Relaxed structures from a DFT study of these cases:
- an O vacancy with added H near the interface of amorphous Al2O3 on amorphous InGa3Zn2O8
- an O vacancy near the interface of amorphous Al2O3 on amorphous InGa3Zn2O8

They can include metastable forms and reference structures, such as a clean host or a free molecule. Learned potentials proposed many of the starting structures, and made any amorphous part.

A periodic cell (Al52Ga30HIn10O157Zn20, charge +3), relaxed in r2SCAN:
270
Lattice="11 0 0 0 11 0 0 0 25.3497" pbc="T T T"
Ga 8.332 3.859 0.228
O 7.848 9.352 0.214
O 0.306 9.882 0.29
In 2.562 3.855 0.397
Zn 7.468 0.291 0.635
O 5.587 7.15 0.648
Zn 3.658 0.601 0.696
Ga 9.583 9.086 0.9
Ga 5.558 5.214 0.979
O 8.941 5.431 1.065
Ga 3.466 7.298 1.051
O 5.846 3.186 1.189
O 3.697 5.416 1.177
In 10.979 6.17 1.227
O 1.53 7.687 1.226
O 9.036 2.751 1.542
Zn 10.975 2.858 1.628
O 0.418 0.983 1.745
O 3.037 2.242 1.664
O 3.327 10.034 1.761
Zn 1.47 9.634 1.905
O 8.965 10.523 2.123
O 6.25 0.337 2.192
O 0.752 4.457 2.304
O 9.825 7.769 2.281
Ga 5.993 2.086 2.615
Zn 8.254 6.369 2.643
O 5.981 5.493 2.844
O 3.946 7.74 2.857
Ga 10.298 0.358 3.07
Zn 8.745 3.554 3.207
O 7.237 7.925 3.163
Ga 2.781 1.96 3.438
In 7.263 9.954 3.428
Ga 5.611 7.239 3.526
Ga 3.861 9.801 3.494
O 0.349 9.802 3.561
O 4.602 2.548 3.86
O 7.233 2.464 3.947
Zn 4.67 4.587 3.889
O 0.859 6.707 3.914
Ga 10.619 8.065 3.93
Ga 1.167 4.797 4.056
O 8.794 5.178 4.133
O 2.881 0.303 4.157
O 9.933 1.783 4.226
Zn 2.708 7.097 4.355
O 1.665 2.885 4.542
O 5.421 9.647 4.454
O 3.004 5.168 4.648
O 8.525 10.627 4.98
O 2.936 8.854 5.086
Zn 1.562 10.274 5.069
Ga 8.24 1.46 5.165
O 5.17 7.111 5.359
Ga 5.434 2.455 5.544
O 9.947 8.031 5.611
Zn 10.758 2.757 5.742
O 5.871 4.266 5.664
O 0.401 4.637 5.795
In 7.852 4.877 5.943
Ga 4.579 8.766 6.054
O 6.586 1.155 6.154
O 8.717 2.836 6.425
In 2.357 3.876 6.471
Zn 10.661 6.324 6.492
O 0.53 10.349 6.645
O 3.975 2.426 6.705
Zn 4.835 5.733 6.661
In 8.969 9.518 6.718
O 4.416 10.383 7.063
O 8.99 5.831 7.301
O 6.954 9.13 7.301
O 0.956 2.33 7.357
O 1.206 7.11 7.368
Ga 6.197 10.798 7.393
Zn 1.767 0.541 7.525
O 3.396 5.095 7.747
Ga 0.733 8.794 7.699
O 6.263 5.824 8.003
O 4.16 7.964 7.955
O 8.77 0.241 8.149
In 7.986 2.213 8.335
Ga 4.39 1.968 8.415
O 10.014 8.845 8.465
Zn 2.648 6.657 8.619
O 6.067 1.205 8.691
O 1.949 9.588 8.812
Ga 3.8 9.709 8.769
In 6.103 7.784 8.916
O 3.082 0.833 8.96
Ga 0.355 2.613 9.089
Zn 8.758 5.215 9.06
O 9.678 3.267 9.251
Ga 5.666 4.77 9.403
O 7.301 3.872 9.611
O 4.504 3.298 9.699
O 5.418 9.723 9.707
O 1.505 3.883 9.773
Ga 9.461 0.002 9.873
Ga 9.447 7.926 9.945
O 0.088 0.954 9.999
O 10.08 6.228 10.136
O 7.701 7.423 10.195
Zn 1.724 10.975 10.272
O 5.101 6.215 10.404
Zn 6.19 0.321 10.535
O 8.114 1.105 10.65
O 2 6.834 10.55
Ga 2.962 3.238 10.692
O 9.783 9.511 11.01
In 0.625 5.333 11.123
In 8.834 3.043 11.216
O 2.82 9.769 11.275
O 2.322 1.742 11.567
Ga 2.146 8.18 11.803
Zn 7.468 6.526 11.949
O 10.858 3.41 12.042
O 5.169 0.913 12.128
O 3.308 4.458 12.063
Ga 4.398 6.006 12.074
O 8.443 4.834 12.181
Zn 3.386 0.197 12.441
Ga 0.72 1.595 12.656
Ga 9.863 9.128 12.839
O 3.524 7.455 12.867
O 5.923 5.631 13.04
O 8.267 8.113 12.986
O 0.556 8.255 12.953
O 9.931 1.25 13.201
O 0.559 5.629 13.266
H 8.501 2.006 13.379
O 7.616 2.516 13.356
O 1.64 0.081 13.453
Ga 6.236 1.17 13.544
Zn 3.127 3.554 13.643
Al 0.128 4.038 13.821
Al 8.139 4.326 13.805
O 1.363 2.754 14
Al 0.562 7.052 14.303
Ga 7.236 8.805 14.328
O 6.802 10.581 14.279
O 9.728 9.924 14.504
O 9.597 3.841 14.625
Al 3.659 7.572 14.671
O 7.711 5.72 14.783
Al 5.865 5.81 14.865
Ga 9.799 0.759 14.972
O 4.085 5.83 14.964
O 5.79 7.708 14.964
O 3.338 9.351 15.038
Al 1.981 10.562 15.089
O 5.593 1.603 15.238
O 2.011 6.949 15.241
O 10.244 7.348 15.445
O 3.272 3.51 15.523
O 0.857 4.353 15.795
Al 2.552 5.289 15.836
Al 1.547 2.564 15.884
O 2.424 1.022 15.978
Al 8.644 6.652 16.006
O 8.11 8.438 16.025
Al 6.559 0.271 16.088
O 8.369 0.493 16.14
O 10.757 1.932 16.11
O 5.961 4.298 16.093
Al 10.001 9.043 16.091
O 0.692 9.804 16.07
Al 4.839 2.928 16.187
Al 9.973 3.681 16.431
O 5.724 9.825 16.572
Al 4.057 9.435 16.677
O 8.254 3.052 16.9
Al 6.285 8.114 16.896
O 9.182 5.263 16.954
O 7.001 6.445 17.139
O 4.284 7.749 17.117
Al 7.388 4.593 17.218
Al 8.233 1.493 17.617
O 2.689 5.394 17.579
O 2.972 10.292 17.626
O 4.379 2.198 17.683
O 1.714 2.648 17.784
Al 1.254 9.711 17.787
O 6.596 0.957 17.861
Al 2.841 1.129 17.911
O 10.264 9.182 18.066
O 10.5 3.546 18.223
Al 3.017 7.045 18.184
O 1.54 8.037 18.223
Al 1.367 4.408 18.405
O 6.872 8.479 18.538
O 0.999 0.273 18.592
Al 0.098 1.881 18.552
O 0.29 5.795 18.606
O 9.503 0.971 18.664
Al 9.609 5.11 18.918
O 7.608 4.818 19.009
Al 7.39 6.808 18.988
Al 10.9 7.478 18.983
Al 5.322 1.595 19.12
O 9.141 6.922 19.065
Al 9.586 10.323 19.361
O 3.577 0.957 19.609
O 4.699 9.256 19.665
O 3.554 6.765 19.813
Al 6.432 9.718 19.76
O 6.159 2.862 20.137
O 2.023 4.258 20.096
O 6.064 6.409 20.122
O 8.124 10.074 20.216
O 0.626 1.934 20.264
O 5.949 0.411 20.377
Al 1.073 0.186 20.502
Al 6.269 4.648 20.518
O 9.903 4.761 20.644
O 2.17 9.764 20.576
Al 3.832 10.471 20.605
O 0.296 7.522 20.708
Al 4.935 7.75 20.673
O 10.553 10.339 20.801
Al 3.061 5.479 20.886
Al 1.449 3.043 21.272
O 4.496 4.552 21.37
O 6.409 8.707 21.375
Al 6.759 1.683 21.491
Al 0.155 5.834 21.554
Al 1.824 8.172 21.568
O 8.426 2.352 21.923
O 3.669 8.208 21.919
Al 7.795 9.624 21.922
O 7.321 4.861 22.013
O 1.902 6.251 21.961
Al 9.001 4.208 22.083
O 1.128 0.422 22.292
O 2.805 2.441 22.266
O 0.502 3.982 22.38
O 4.058 10.959 22.394
Al 4.279 3.342 22.637
Al 10.751 10.203 22.629
O 7.132 0.115 22.721
O 5.753 2.397 22.811
O 9.882 5.963 22.819
O 9.234 9.058 22.764
Al 2.622 0.808 23.04
O 0.94 8.847 23.064
O 5.122 6.412 23.274
Al 6.675 5.749 23.411
Al 4.276 7.883 23.514
Al 5.489 10.805 23.475
Al 8.807 1.718 23.55
Al 9.351 7.445 23.56
O 10.102 0.534 23.911
O 9.371 3.57 23.917
O 7.661 7.116 23.992
Al 0.14 3.962 24.065
O 5.492 9.123 24.058
O 4.159 3.463 24.401
O 2.233 0.496 24.697
Al 5.792 2.572 24.737
O 2.978 7.983 24.683
O 7.598 1.927 24.847
O 6.707 4.576 24.795
Al 1.158 8.372 24.803
O 5.23 0.82 24.903
O 0.997 5.16 24.997
O 10.367 7.689 24.989
Al 6.651 8.178 25.031
O 0.67 2.587 25.055
Al 0.528 0.73 25.232

A periodic cell (Al52Ga30HIn10O157Zn20, charge +3), relaxed in r2SCAN:
270
Lattice="11 0 0 0 11 0 0 0 25.3497" pbc="T T T"
O 7.858 9.364 0.22
Ga 8.327 3.905 0.281
O 0.302 9.904 0.298
In 2.551 3.871 0.401
Zn 7.478 0.297 0.633
O 5.581 7.162 0.637
Zn 3.653 0.642 0.694
Ga 9.586 9.098 0.926
Ga 5.548 5.22 0.964
Ga 3.452 7.314 1.029
O 8.94 5.476 1.122
O 5.849 3.198 1.192
O 3.689 5.436 1.169
O 1.528 7.715 1.221
In 10.988 6.19 1.252
O 8.997 2.827 1.634
O 3.036 2.274 1.667
Zn 10.942 2.887 1.684
O 3.313 10.075 1.746
O 0.395 1.011 1.767
Zn 1.463 9.668 1.915
O 8.978 10.55 2.132
O 6.253 0.362 2.172
O 0.766 4.481 2.338
O 9.85 7.789 2.318
Ga 6.017 2.104 2.623
Zn 8.291 6.392 2.746
O 5.997 5.507 2.812
O 3.947 7.784 2.81
Ga 10.291 0.389 3.114
O 7.244 7.983 3.097
Zn 8.685 3.645 3.308
Ga 2.803 2.014 3.445
Ga 5.625 7.269 3.406
In 7.277 10.006 3.426
Ga 3.873 9.862 3.468
O 0.36 9.832 3.587
O 4.624 2.572 3.867
Zn 4.732 4.604 3.915
O 0.917 6.728 3.907
O 7.23 2.455 3.983
Ga 10.674 8.08 3.953
O 2.889 0.353 4.14
Ga 1.235 4.824 4.085
O 9.956 1.825 4.273
O 8.71 5.235 4.307
Zn 2.762 7.142 4.33
O 5.433 9.755 4.427
O 1.719 2.946 4.57
O 3.075 5.218 4.729
O 8.551 10.669 4.974
O 2.961 8.905 5.056
Zn 1.599 10.333 5.073
Ga 8.268 1.51 5.228
O 5.189 7.198 5.236
Ga 5.45 2.474 5.564
O 9.99 8.012 5.633
O 5.862 4.285 5.671
Zn 10.71 2.869 5.783
O 0.472 4.688 5.829
Ga 4.629 8.833 5.995
O 6.618 1.209 6.218
In 7.79 4.979 6.19
O 8.739 2.873 6.505
In 2.401 3.897 6.534
Zn 4.785 5.857 6.502
Zn 10.661 6.312 6.548
O 3.981 2.432 6.731
In 8.986 9.524 6.681
O 0.568 10.342 6.653
O 4.475 10.41 7.035
O 6.975 9.122 7.248
O 0.89 2.425 7.395
O 1.248 7.058 7.404
Ga 6.258 10.801 7.403
O 9.107 5.779 7.527
Zn 1.623 0.629 7.569
Ga 0.803 8.77 7.663
O 3.588 5.09 7.835
O 6.267 5.976 7.792
O 4.168 7.979 7.853
O 8.7 0.224 8.114
Ga 4.372 1.877 8.429
In 7.916 2.208 8.42
O 10.07 8.856 8.405
Zn 2.73 6.714 8.636
Ga 3.791 9.719 8.697
O 6.031 1.124 8.751
O 3.042 0.722 8.889
In 6.115 7.798 8.872
O 1.968 9.426 8.894
Ga 5.389 4.792 9.037
Ga 0.208 2.656 9.118
O 7.045 3.924 9.209
Zn 8.672 5.083 9.244
O 9.524 3.197 9.559
O 4.398 3.233 9.682
O 1.421 3.898 9.742
O 5.367 9.649 9.708
O 0.081 0.891 9.807
Ga 9.49 7.941 9.844
Ga 9.453 10.949 9.808
O 7.738 7.508 10.128
O 5.032 6.171 10.257
Zn 1.701 10.921 10.256
O 9.945 6.26 10.473
Zn 6.17 0.21 10.57
O 2.071 6.792 10.599
O 8.089 0.947 10.673
Ga 2.869 3.192 10.656
O 9.866 9.491 10.961
In 0.658 5.317 11.175
O 2.808 9.776 11.31
O 2.287 1.657 11.472
In 8.977 2.618 11.658
Zn 8.217 6.531 11.794
Ga 2.142 8.199 11.816
Ga 4.206 6.004 11.853
O 3.112 4.469 12.004
O 5.191 0.874 12.139
O 10.913 3.467 12.114
O 8.156 4.667 12.156
Zn 3.454 0.16 12.464
H 6.336 4.96 12.486
Ga 0.881 1.57 12.719
O 3.537 7.422 12.845
Ga 9.927 9.206 12.807
O 10.083 1.151 13.001
O 5.582 5.252 13.045
O 8.382 8.101 12.975
O 0.592 8.298 12.975
O 0.556 5.677 13.302
O 7.562 2.509 13.414
O 1.758 0.079 13.502
Ga 6.292 1.197 13.533
Zn 3.241 3.725 13.686
Al 8.104 4.168 13.845
Al 0.204 4.069 13.871
O 1.467 2.788 13.996
Ga 7.212 8.759 14.249
O 6.783 10.531 14.235
Al 0.578 7.097 14.326
O 9.744 9.982 14.476
O 9.633 3.857 14.599
Al 3.687 7.549 14.649
O 7.646 5.665 14.693
Ga 9.701 0.849 14.819
Al 5.823 5.723 14.896
O 5.763 7.63 14.86
O 4.052 5.793 14.97
O 3.366 9.318 15.047
Al 2.018 10.536 15.132
O 5.559 1.543 15.24
O 2.025 6.96 15.263
O 10.224 7.365 15.427
O 3.288 3.501 15.558
O 0.871 4.353 15.782
Al 1.568 2.55 15.871
Al 2.535 5.293 15.87
Al 8.621 6.622 15.926
Al 6.546 0.227 16.044
O 2.425 1.006 16.02
O 10.744 1.938 15.992
O 8.073 8.409 15.958
O 8.351 0.5 16.072
O 5.949 4.255 16.109
Al 9.992 9.069 16.057
O 0.71 9.755 16.062
Al 4.839 2.867 16.198
Al 9.967 3.66 16.409
O 5.73 9.777 16.545
Al 4.065 9.394 16.69
O 8.249 3.032 16.873
O 9.165 5.25 16.9
Al 6.308 8.094 16.877
O 6.991 6.419 17.095
O 4.309 7.709 17.123
Al 7.389 4.569 17.21
Al 8.226 1.462 17.572
O 2.686 5.383 17.606
O 2.971 10.255 17.626
O 4.372 2.172 17.707
O 6.596 0.913 17.843
O 1.691 2.639 17.782
Al 1.245 9.687 17.784
Al 2.831 1.102 17.924
O 10.259 9.175 18.053
O 10.475 3.525 18.204
Al 3.026 7.035 18.197
O 1.541 8.015 18.23
Al 1.365 4.393 18.419
O 6.886 8.459 18.521
O 1.005 0.264 18.587
O 9.502 0.949 18.623
Al 0.09 1.871 18.565
O 0.277 5.772 18.588
Al 9.6 5.093 18.911
O 7.616 4.805 18.991
Al 7.391 6.787 18.971
Al 10.895 7.459 18.97
Al 5.327 1.568 19.124
O 9.139 6.903 19.05
Al 9.586 10.312 19.352
O 3.568 0.929 19.622
O 4.704 9.238 19.658
Al 6.437 9.701 19.747
O 3.553 6.754 19.828
O 6.166 2.848 20.137
O 2.005 4.252 20.114
O 6.063 6.39 20.103
O 8.126 10.062 20.209
O 0.619 1.929 20.267
O 5.954 0.396 20.377
Al 1.08 0.177 20.497
Al 6.262 4.634 20.524
O 9.902 4.758 20.642
O 2.163 9.746 20.573
Al 3.829 10.442 20.614
O 0.293 7.51 20.697
Al 4.941 7.733 20.677
O 10.552 10.345 20.795
Al 3.054 5.47 20.897
Al 1.429 3.035 21.292
O 4.493 4.543 21.37
O 6.416 8.689 21.364
Al 6.766 1.674 21.502
Al 0.147 5.838 21.553
Al 1.817 8.167 21.57
O 8.431 2.363 21.946
O 3.669 8.218 21.915
Al 7.789 9.625 21.919
O 7.32 4.867 22.012
O 1.895 6.247 21.97
Al 9.003 4.219 22.092
O 1.132 0.422 22.285
O 2.798 2.45 22.28
O 0.473 3.971 22.397
O 4.05 10.956 22.399
Al 4.279 3.341 22.647
Al 10.746 10.218 22.629
O 7.117 0.112 22.712
O 5.757 2.402 22.816
O 9.877 5.978 22.817
O 9.231 9.073 22.767
Al 2.617 0.813 23.044
O 0.928 8.852 23.062
O 5.125 6.422 23.251
Al 6.679 5.762 23.41
Al 4.28 7.894 23.51
Al 5.483 10.812 23.479
Al 8.824 1.758 23.579
Al 9.353 7.462 23.568
O 10.11 0.56 23.917
O 9.357 3.603 23.953
O 7.663 7.129 23.994
Al 0.126 3.985 24.089
O 5.498 9.129 24.058
O 4.164 3.479 24.408
O 2.218 0.533 24.703
Al 5.799 2.578 24.745
O 2.972 7.997 24.667
O 6.715 4.597 24.801
Al 1.149 8.392 24.807
O 5.223 0.834 24.898
O 7.607 1.935 24.869
O 0.991 5.186 25.007
O 10.361 7.705 25.003
Al 6.658 8.192 25.04
O 0.644 2.617 25.094
Al 0.517 0.758 25.256

A periodic cell (Al52Ga30HIn10O157Zn20, charge +3), relaxed in r2SCAN:
270
Lattice="11 0 0 0 11 0 0 0 25.3497" pbc="T T T"
Ga 8.289 3.921 0.247
O 7.865 9.392 0.209
O 0.291 9.91 0.3
In 2.528 3.861 0.383
O 5.501 7.125 0.428
Zn 7.521 0.336 0.654
Zn 3.654 0.648 0.695
Ga 5.526 5.224 0.925
Ga 9.579 9.108 0.935
Ga 3.419 7.292 1.004
O 8.893 5.498 1.076
O 5.881 3.235 1.169
O 3.665 5.419 1.16
O 1.512 7.718 1.216
In 10.958 6.194 1.27
O 8.973 2.852 1.611
O 3.036 2.283 1.656
Zn 10.912 2.886 1.689
O 3.293 10.091 1.744
O 0.385 1.016 1.774
Zn 1.447 9.672 1.922
O 8.975 10.574 2.127
O 6.251 0.377 2.155
O 0.721 4.481 2.344
O 9.826 7.798 2.329
Ga 6.019 2.121 2.598
Zn 8.248 6.407 2.713
O 5.981 5.547 2.756
O 3.945 7.783 2.758
O 7.188 8.026 2.942
Ga 10.286 0.395 3.135
Zn 8.668 3.674 3.286
Ga 2.793 2.017 3.433
Ga 5.61 7.297 3.397
In 7.268 10.023 3.42
Ga 3.857 9.886 3.461
O 0.345 9.83 3.595
O 4.618 2.573 3.828
Zn 4.723 4.61 3.86
O 0.894 6.729 3.879
O 7.235 2.465 3.951
Ga 10.651 8.078 3.97
O 2.861 0.359 4.145
Ga 1.221 4.826 4.08
O 9.957 1.845 4.276
O 8.666 5.268 4.273
Zn 2.74 7.147 4.261
O 5.423 9.749 4.402
O 1.724 2.959 4.558
O 3.072 5.238 4.68
O 2.954 8.9 5.007
O 8.567 10.675 4.953
Zn 1.585 10.316 5.091
Ga 8.258 1.52 5.208
O 5.215 7.21 5.211
Ga 5.434 2.473 5.532
O 5.836 4.284 5.607
O 9.979 8.014 5.651
Zn 10.657 2.902 5.82
O 0.465 4.694 5.824
Ga 4.603 8.829 5.975
O 6.597 1.192 6.153
In 7.748 5.007 6.167
Zn 4.738 5.848 6.432
O 8.704 2.88 6.49
In 2.386 3.872 6.51
Zn 10.662 6.31 6.596
O 3.972 2.412 6.699
In 9.018 9.558 6.692
O 0.56 10.307 6.68
O 4.468 10.424 7.001
O 6.998 9.144 7.233
O 0.88 2.424 7.403
O 1.246 7.053 7.446
Ga 6.251 10.81 7.363
O 9.085 5.755 7.49
Zn 1.595 0.623 7.576
O 6.253 5.967 7.699
Ga 0.774 8.751 7.741
O 3.569 5.075 7.769
O 4.159 7.994 7.776
O 8.731 0.259 8.101
Ga 4.368 1.867 8.398
In 7.931 2.228 8.431
O 10.031 8.888 8.469
O 6.041 1.127 8.717
Zn 2.765 6.686 8.658
Ga 3.789 9.72 8.661
In 6.108 7.793 8.791
O 3.04 0.713 8.873
O 1.978 9.412 8.927
Ga 5.386 4.794 8.967
Ga 0.246 2.651 9.149
O 7.056 3.96 9.198
Zn 8.701 5.107 9.255
O 9.554 3.19 9.549
O 4.413 3.236 9.626
O 5.364 9.641 9.673
O 0.099 0.878 9.833
O 1.47 3.884 9.778
Ga 9.467 10.923 9.796
Ga 9.443 7.903 9.9
O 4.867 6.247 10.039
O 7.688 7.408 10.104
O 10.06 6.236 10.234
Zn 1.729 10.931 10.269
Zn 6.178 0.203 10.539
O 2.089 6.765 10.628
O 8.104 0.948 10.664
Ga 2.939 3.215 10.688
O 9.81 9.464 10.99
In 0.616 5.315 11.151
O 2.784 9.78 11.35
O 2.341 1.675 11.505
In 9.005 2.631 11.638
Ga 4.278 6.109 11.758
Zn 7.597 6.452 11.805
Ga 2.115 8.191 11.815
O 3.373 4.45 12.025
O 5.205 0.845 12.128
O 10.998 3.407 12.11
O 8.473 4.704 12.105
Zn 3.455 0.162 12.482
Ga 0.891 1.589 12.72
O 5.887 5.91 12.685
O 3.503 7.446 12.848
Ga 9.887 9.11 12.815
O 10.075 1.186 13.041
O 8.316 8.063 12.981
O 0.573 8.258 12.994
O 0.644 5.633 13.293
O 7.483 2.611 13.418
O 1.754 0.1 13.536
Ga 6.283 1.239 13.517
Zn 3.231 3.725 13.694
Al 8.157 4.235 13.744
Al 0.218 4.046 13.853
O 1.496 2.789 14.035
Al 0.602 7.042 14.328
Ga 7.294 8.866 14.271
O 6.814 10.608 14.257
Al 5.877 6.074 14.421
O 9.716 9.943 14.478
O 9.648 3.907 14.599
Al 3.662 7.573 14.632
O 7.571 5.598 14.74
Ga 9.715 0.822 14.835
O 4.208 5.796 14.928
O 5.796 7.8 14.863
O 3.352 9.318 15.079
O 5.499 1.517 15.237
Al 2.017 10.552 15.162
O 2.074 6.9 15.257
O 10.237 7.328 15.416
O 3.29 3.537 15.594
O 0.886 4.349 15.848
Al 1.551 2.546 15.912
H 6.658 3.269 15.916
Al 2.622 5.286 15.902
Al 8.611 6.606 15.934
O 10.752 1.936 15.995
O 8.098 8.39 15.989
Al 6.548 0.239 16.057
O 8.361 0.502 16.092
O 2.453 1.019 16.058
Al 10.01 9.035 16.057
O 0.707 9.752 16.084
Al 4.668 2.682 16.28
O 6.021 3.889 16.331
Al 10.008 3.688 16.406
O 5.74 9.795 16.59
Al 4.076 9.39 16.712
O 8.293 3.043 16.847
O 9.184 5.263 16.916
Al 6.3 8.079 16.9
O 6.987 6.383 17.137
O 4.34 7.707 17.15
Al 7.457 4.59 17.303
Al 8.236 1.478 17.58
O 2.756 5.389 17.644
O 2.955 10.216 17.65
O 6.576 1.001 17.805
O 4.268 2.077 17.816
O 1.676 2.635 17.825
Al 1.236 9.649 17.822
Al 2.77 1.027 18.033
O 10.298 9.152 18.089
O 10.442 3.514 18.225
O 1.568 7.973 18.246
Al 3.094 7.044 18.279
Al 1.412 4.394 18.43
O 6.909 8.454 18.529
O 1.006 0.27 18.59
O 9.494 0.935 18.639
Al 0.07 1.881 18.595
O 0.302 5.745 18.606
Al 9.635 5.072 18.965
Al 7.417 6.798 18.996
Al 10.92 7.429 18.995
O 7.673 4.772 19.054
O 9.165 6.881 19.076
Al 5.302 1.505 19.177
Al 9.589 10.294 19.367
O 3.549 0.792 19.727
O 4.728 9.153 19.739
Al 6.437 9.647 19.796
O 3.581 6.751 19.927
O 6.136 2.839 20.137
O 2.019 4.251 20.141
O 6.095 6.37 20.104
O 8.148 9.988 20.217
O 0.61 1.926 20.294
O 6.065 0.384 20.36
Al 1.08 0.175 20.509
Al 6.271 4.617 20.522
O 2.054 9.672 20.517
O 9.932 4.737 20.689
O 0.283 7.465 20.728
Al 3.742 10.241 20.715
O 10.531 10.383 20.821
Al 5.006 7.646 20.885
Al 3.063 5.452 20.951
Al 1.43 3.034 21.309
O 4.503 4.514 21.393
O 6.454 8.694 21.432
Al 6.79 1.674 21.475
Al 0.167 5.813 21.61
Al 1.779 8.152 21.591
O 8.432 2.379 21.927
O 3.614 8.419 21.936
Al 7.827 9.639 21.94
O 7.309 4.871 22.011
O 1.923 6.266 22.02
Al 8.981 4.226 22.112
O 1.165 0.383 22.29
O 2.79 2.432 22.286
O 0.532 4.002 22.432
O 4.068 10.973 22.42
Al 4.283 3.289 22.629
Al 10.75 10.221 22.644
O 7.18 0.141 22.736
O 5.758 2.354 22.806
O 5.17 6.656 22.832
O 9.25 9.076 22.794
O 9.873 5.971 22.851
Al 2.631 0.808 23.06
O 0.905 8.842 23.077
Al 6.625 5.837 23.336
Al 4.27 8.012 23.509
Al 5.514 10.886 23.48
Al 8.797 1.734 23.555
Al 9.343 7.462 23.584
O 10.114 0.573 23.909
O 9.347 3.601 23.935
O 7.634 7.161 23.971
Al 0.106 3.997 24.104
O 5.497 9.205 24.081
O 4.163 3.507 24.382
O 2.953 7.98 24.65
O 2.211 0.543 24.714
Al 5.796 2.607 24.733
O 6.65 4.641 24.721
Al 1.125 8.388 24.814
O 5.214 0.879 24.909
O 7.601 1.965 24.858
O 0.969 5.198 25.025
O 10.342 7.707 25.022
Al 6.659 8.238 25.029
O 0.635 2.626 25.099
Al 0.511 0.766 25.265
